Relaxed crystal structures

LuCuSb2 (P4/nmm), relaxed in r2SCAN:
{"group": "P4/nmm", "origin": 2, "cell": {"a": 4.222, "c": 9.868}, "sites": [["Lu", "2c", 0.25, 0.25, 0.2533], ["Cu", "2a", 0.75, 0.25, 0], ["Sb", "2b", 0.75, 0.25, 0.5], ["Sb", "2c", 0.25, 0.25, 0.8372]]}

Lu3Au3Sb4 (I-43d), relaxed in r2SCAN:
{"group": "I-43d", "cell": {"a": 9.793}, "sites": [["Lu", "12a", 0.375, 0, 0.25], ["Au", "12b", 0.875, 0, 0.25], ["Sb", "16c", 0.0889, 0.0889, 0.0889]]}

Li3LuSb2 (P-3m1), relaxed in r2SCAN:
{"group": "P-3m1", "cell": {"a": 4.496, "c": 7.077}, "sites": [["Lu", "1a", 0, 0, 0], ["Sb", "2d", "1/3", "2/3", 0.2437], ["Li", "2d", "1/3", "2/3", 0.649], ["Li", "1b", 0, 0, 0.5]]}

K3LuSb2 (Ibam), relaxed in r2SCAN:
{"group": "Ibam", "cell": {"a": 8.362, "b": 16.231, "c": 7.375}, "sites": [["Lu", "4a", 0, 0, 0.25], ["K", "4b", 0.5, 0, 0.25], ["K", "8j", 0.2966, 0.3131, 0], ["Sb", "8j", 0.1976, 0.102, 0]]}

Cs3LuSb2 (Ibam), relaxed in r2SCAN:
{"group": "Ibam", "cell": {"a": 9.171, "b": 17.039, "c": 7.666}, "sites": [["Lu", "4a", 0, 0, 0.25], ["Cs", "4b", 0.5, 0, 0.25], ["Cs", "8j", 0.2844, 0.3175, 0], ["Sb", "8j", 0.1811, 0.0938, 0]]}

Na3LuSb2 (Ibam), relaxed in r2SCAN:
{"group": "Ibam", "cell": {"a": 7.182, "b": 15.443, "c": 7.026}, "sites": [["Lu", "4a", 0, 0, 0.25], ["Na", "4b", 0.5, 0, 0.25], ["Na", "8j", 0.2816, 0.3131, 0], ["Sb", "8j", 0.2222, 0.1136, 0]]}

Na3LuSb2 (I-42d), relaxed in r2SCAN:
{"group": "I-42d", "cell": {"a": 7.276, "c": 14.249}, "sites": [["Lu", "4a", 0, 0, 0], ["Na", "4b", 0, 0, 0.5], ["Na", "8c", 0, 0, 0.2635], ["Sb", "8d", 0.2162, 0.25, 0.125]]}

Na3LuSb2 (P-3m1), relaxed in r2SCAN:
{"group": "P-3m1", "cell": {"a": 4.89, "c": 7.454}, "sites": [["Lu", "1a", 0, 0, 0], ["Sb", "2d", "1/3", "2/3", 0.2125], ["Na", "2d", "1/3", "2/3", 0.669], ["Na", "1b", 0, 0, 0.5]]}

Na3LuSb2 (P42/nmc), relaxed in r2SCAN:
{"group": "P4_2/nmc", "origin": 1, "cell": {"a": 5.071, "c": 14.592}, "sites": [["Lu", "2a", 0, 0, 0], ["Na", "2b", 0, 0, 0.5], ["Na", "4c", 0, 0, 0.2561], ["Sb", "4d", 0, 0.5, 0.1135]]}

Na3LuSb2 (Pn-3m), relaxed in r2SCAN:
{"group": "Pn-3m", "origin": 1, "cell": {"a": 7.129}, "sites": [["Lu", "2a", 0, 0, 0], ["Sb", "4b", 0.25, 0.25, 0.25], ["Na", "6d", 0, 0.5, 0.5]]}
